Relaxed surfaces of YMg (Pm-3m)

Miller indices refer to the conventional cell with roughly a = 3.8 Å. A slab's termination, or an adsorbate's site, needn't be the most stable one. Unless it was free, the lattice is the bulk crystal's, which may come from another functional.

A (100) slab (4 Mg and 4 Y atoms), relaxed in r2SCAN with the first 4 atoms held:
8
Lattice="3.815 0 0 0 3.815 0 0 0 28.6526" pbc="T T F"
Mg 1.908 1.908 11.465
Y 0 0 13.373
Mg 1.908 1.908 15.28
Y 0 0 17.188
Mg 1.908 1.908 7.575
Y 0 0 9.567
Mg 1.908 1.908 19.065
Y 0 0 20.858

A (110) slab (6 Mg and 6 Y atoms), relaxed in r2SCAN:
12
Lattice="3.815 0 0 0 5.3953 0 0 0 28.7882" pbc="T T F"
Mg 1.908 2.698 7.606
Y 0 0 7.807
Y 0 2.698 10.293
Mg 1.908 0 10.421
Mg 1.908 2.698 12.996
Y 0 0 13.064
Y 0 2.698 15.725
Mg 1.908 0 15.792
Mg 1.908 2.698 18.367
Y 0 0 18.495
Y 0 2.698 20.981
Mg 1.908 0 21.182

A (210) slab (18 Mg and 18 Y atoms), relaxed in r2SCAN:
36
Lattice="3.815 0 0 0 17.0614 0 0 0 30.6552" pbc="T T F"
Mg 1.908 15.891 7.713
Y 0 1.507 8.656
Y 0 10.208 8.747
Mg 1.908 4.251 9.233
Mg 1.908 12.904 9.251
Y 0 6.89 10.316
Y 0 15.431 10.296
Mg 1.908 0.88 11.183
Mg 1.908 9.386 11.195
Y 0 3.469 11.774
Y 0 11.969 11.884
Mg 1.908 5.974 12.794
Mg 1.908 14.515 12.816
Y 0 0.004 13.666
Y 0 8.507 13.669
Mg 1.908 2.601 14.375
Mg 1.908 11.106 14.428
Y 0 5.118 15.328
Y 0 13.649 15.328
Mg 1.908 16.192 16.228
Mg 1.908 7.636 16.28
Y 0 1.73 16.987
Y 0 10.233 16.989
Mg 1.908 12.784 17.839
Mg 1.908 4.262 17.861
Y 0 15.329 18.771
Y 0 6.768 18.882
Mg 1.908 0.851 19.461
Mg 1.908 9.356 19.472
Y 0 3.347 20.339
Y 0 11.867 20.359
Mg 1.908 5.985 21.423
Mg 1.908 14.394 21.404
Y 0 0.029 21.909
Y 0 8.73 22
Mg 1.908 11.407 22.942

A (310) slab (13 Mg and 13 Y atoms), relaxed in r2SCAN with the first 12 atoms held:
26
Lattice="3.815 0 0 0 12.0642 0 0 0 30.9835" pbc="T T F"
Y 0 2.413 12.476
Mg 1.908 8.445 12.476
Mg 1.908 4.826 13.682
Y 0 10.858 13.682
Mg 1.908 1.206 14.889
Y 0 7.239 14.889
Y 0 3.619 16.095
Mg 1.908 9.651 16.095
Y 0 0 17.301
Mg 1.908 6.032 17.301
Mg 1.908 2.413 18.508
Y 0 8.445 18.508
Mg 1.908 10.494 7.654
Mg 1.908 7.226 8.828
Y 0 0.992 8.962
Mg 1.908 3.687 9.953
Y 0 9.646 10.117
Y 0 6.05 11.311
Mg 1.908 12.027 11.342
Mg 1.908 10.848 19.683
Y 0 4.816 19.752
Mg 1.908 7.266 20.819
Y 0 1.157 20.855
Y 0 9.629 21.974
Mg 1.908 3.662 22.186
Y 0 6.18 23.128
